Relaxed structures: Pm-3m CsPbBr3(110) on Pm-3m BaSnO3(110)

1 cell of CsPbBr3(110) on 2 of BaSnO3(110), with [001] along [1-10]; the film is strained by −0.8% and −0.8% in the plane and +1.1% along its normal. The learned potential PET-MAD placed the film on the substrate, for up to three pairs of terminations. DFT then relaxed up to 6 Å on each side of the interface, with the rest of the substrate held and the rest of the film rigid, and the same atoms of each slab alone.

The interface (14 Ba, 15 Br, 5 Cs, 42 O, 5 Pb and 14 Sn atoms), relaxed in r2SCAN+rVV10:
95
Lattice="0 5.8312 0 -8.2465 0 0 0 0 53.76" pbc="T T F"
O -6.184 4.471 6.734
O -2.061 4.471 6.734
Ba -8.245 5.684 7.743
Ba -4.122 5.684 7.743
O -8.245 2.621 7.886
O -4.122 2.621 7.886
Sn -6.183 2.974 7.983
Sn -2.06 2.974 7.983
O -6.185 1.304 9.182
O -2.061 1.304 9.182
O -6.188 4.23 9.555
O -2.065 4.23 9.555
O -4.124 0.017 10.813
O -0.001 0.017 10.813
Sn -6.185 5.826 10.818
Sn -2.062 5.826 10.818
Ba -4.126 2.889 10.864
Ba -0.003 2.889 10.864
O -6.185 1.458 12.287
O -2.062 1.458 12.287
O -6.185 4.373 12.287
O -2.062 4.373 12.287
Ba -4.123 0 13.744
Ba 0 0 13.744
Sn -6.185 2.916 13.744
O -4.123 2.916 13.744
Sn -2.062 2.916 13.744
O 0 2.916 13.744
O -6.185 1.458 15.202
O -2.062 1.458 15.202
O -6.185 4.373 15.202
O -2.062 4.373 15.202
Sn -6.185 0 16.66
O -4.123 0 16.66
Sn -2.062 0 16.66
O 0 0 16.66
Ba -4.123 2.916 16.66
Ba 0 2.916 16.66
O -6.185 1.458 18.118
O -2.062 1.458 18.118
O -6.185 4.373 18.118
O -2.062 4.373 18.118
Ba -4.123 0 19.575
Ba 0 0 19.575
Sn -6.185 2.916 19.575
O -4.123 2.916 19.575
Sn -2.062 2.916 19.575
O 0 2.916 19.575
O -6.185 1.458 21.033
O -2.062 1.458 21.033
O -6.185 4.373 21.033
O -2.062 4.373 21.033
O -4.123 0.051 22.512
Ba -4.123 2.915 22.468
Ba 0 2.905 22.502
Sn -6.196 5.828 22.492
Sn -2.05 5.828 22.492
O 0 5.809 22.464
O -6.187 4.315 23.861
O -2.059 4.315 23.861
O -6.314 1.36 24.065
O -1.932 1.36 24.065
O -4.123 2.66 25.202
Sn -6.171 2.933 25.388
Sn -2.075 2.933 25.388
O 0 2.943 25.417
Ba -4.123 5.782 25.36
Ba 0 5.747 25.46
O -5.907 4.352 26.725
O -2.339 4.352 26.726
Br -6.122 1.356 27.734
Br -2.124 1.355 27.734
Pb -4.122 3.677 28.302
Cs -8.245 4.326 28.887
Br -5.89 3.27 31.054
Br -2.354 3.271 31.053
Br -8.245 0.277 32.998
Cs -4.121 0.277 32.998
Pb -8.245 3.192 32.998
Br -6.183 3.192 35.101
Br -2.06 3.192 35.101
Cs -8.245 0.277 37.203
Br -4.121 0.277 37.203
Pb -4.121 3.192 37.203
Br -6.183 3.192 39.306
Br -2.06 3.192 39.306
Br -8.245 0.277 41.408
Cs -4.121 0.277 41.408
Pb -8.245 3.192 41.408
Br -2.483 3.19 43.183
Br -6.36 3.189 43.679
Cs -0.007 0.277 45.114
Br -4.04 0.269 45.304
Pb -3.749 3.187 45.722
Br -1.236 3.19 46.939

The strained slab of Pm-3m CsPbBr3(110) alone (15 Br, 5 Cs and 5 Pb atoms), relaxed in r2SCAN+rVV10:
25
Lattice="0 5.8312 0 -8.2465 0 0 0 0 33.6" pbc="T T F"
Br -1.237 3.189 7.067
Pb -3.752 3.189 8.285
Br -4.037 0.272 8.706
Cs -0.013 0.276 8.888
Br -6.363 3.19 10.318
Br -2.481 3.188 10.823
Br -8.24 0.277 12.593
Cs -4.117 0.277 12.593
Pb -8.24 3.192 12.593
Br -6.178 3.192 14.695
Br -2.055 3.192 14.695
Cs -8.24 0.277 16.798
Br -4.117 0.277 16.798
Pb -4.117 3.192 16.798
Br -6.178 3.192 18.9
Br -2.055 3.192 18.9
Br -8.24 0.277 21.003
Cs -4.117 0.277 21.003
Pb -8.24 3.192 21.003
Br -2.478 3.19 22.778
Br -6.356 3.189 23.274
Cs -0.003 0.277 24.708
Br -4.035 0.269 24.899
Pb -3.744 3.187 25.317
Br -1.231 3.19 26.533
